Y3TlP4 (Pm-3m)

Y3TlP4 was derived from Y3InN4 (Pm-3m; itself a randomly generated crystal) by replacing N by P, then replacing In by Tl.

How was it computed?
r2SCAN: meta-GGA DFT (VASP), gave the structure
PBEsol: plane-wave DFT (VASP), relaxed for itself
PET-MAD-S 1.6: machine-learned potential, relaxed for itself
LDA: all-electron DFT (FLEUR), at the r2SCAN geometry

Computing times, on virtual CPUs of a shared Intel Xeon server
Method | k-points | One run
r2SCAN (VASP) | 6×6×6 | not given
r2SCAN (GPAW) | 6×6×6 | 3 min on 2 CPUs
PBEsol (VASP) | 6×6×6 | not given
LDA (FLEUR) | 6×6×6 | not given
MS2 (GPAW) | 6×6×6 | 2.8 min on 2 CPUs
HSEsol (VASP) | 4×4×4 | not given
PET-MAD-S 1.6 | n/a | under 1 s on 1 CPU
One run is the wall time to compute the 8-atom cell from scratch, at fixed geometry with those k-points, plus any analysis of its bands, orbitals and charges, which differs between methods.

The formation energy's elemental references include orthorhombic P. The density of states is a broadened average over interpolated bands, and can be 20% or more from the value at the Fermi level itself.

What does the calculation predict?
Formation energy (eV/atom): r2SCAN gives −1.259, PBEsol gives −1.093, PET-MAD-S 1.6 gives −1.273
Volume per atom (Å³): r2SCAN gives 23.16, PBEsol gives 22.32, PET-MAD-S 1.6 gives 23.27
Bulk modulus (GPa): r2SCAN gives 84, PBEsol gives 85, PET-MAD-S 1.6 gives 76
Density of states at E_F (states/eV per atom): r2SCAN gives 0.20, PBEsol gives 0.25, LDA gives 0.27
Shear modulus (GPa): r2SCAN gives 45, PET-MAD-S 1.6 gives 41
Debye temperature from elasticity (K): r2SCAN gives 339, PET-MAD-S 1.6 gives 321
Highest phonon at Γ (cm⁻¹): PBEsol gives 281, PET-MAD-S 1.6 gives 258

It has no band gap in r2SCAN, and the states at the Fermi level are mainly P p.

What is known of its stability?
At 0 K, PBEsol finds no imaginary vibration at the zone centre.

Where are the atoms?
The crystal is cubic (Pm-3m). Its primitive cell in POSCAR format:
Y3TlP4
1.0
5.7007 0 0
0 5.7007 0
0 0 5.7007
P Y Tl
4 3 1
Direct
0 0.5 0.5
0.5 0.5 0
0 0 0
0.5 0 0.5
0.5 0 0
0 0.5 0
0 0 0.5
0.5 0.5 0.5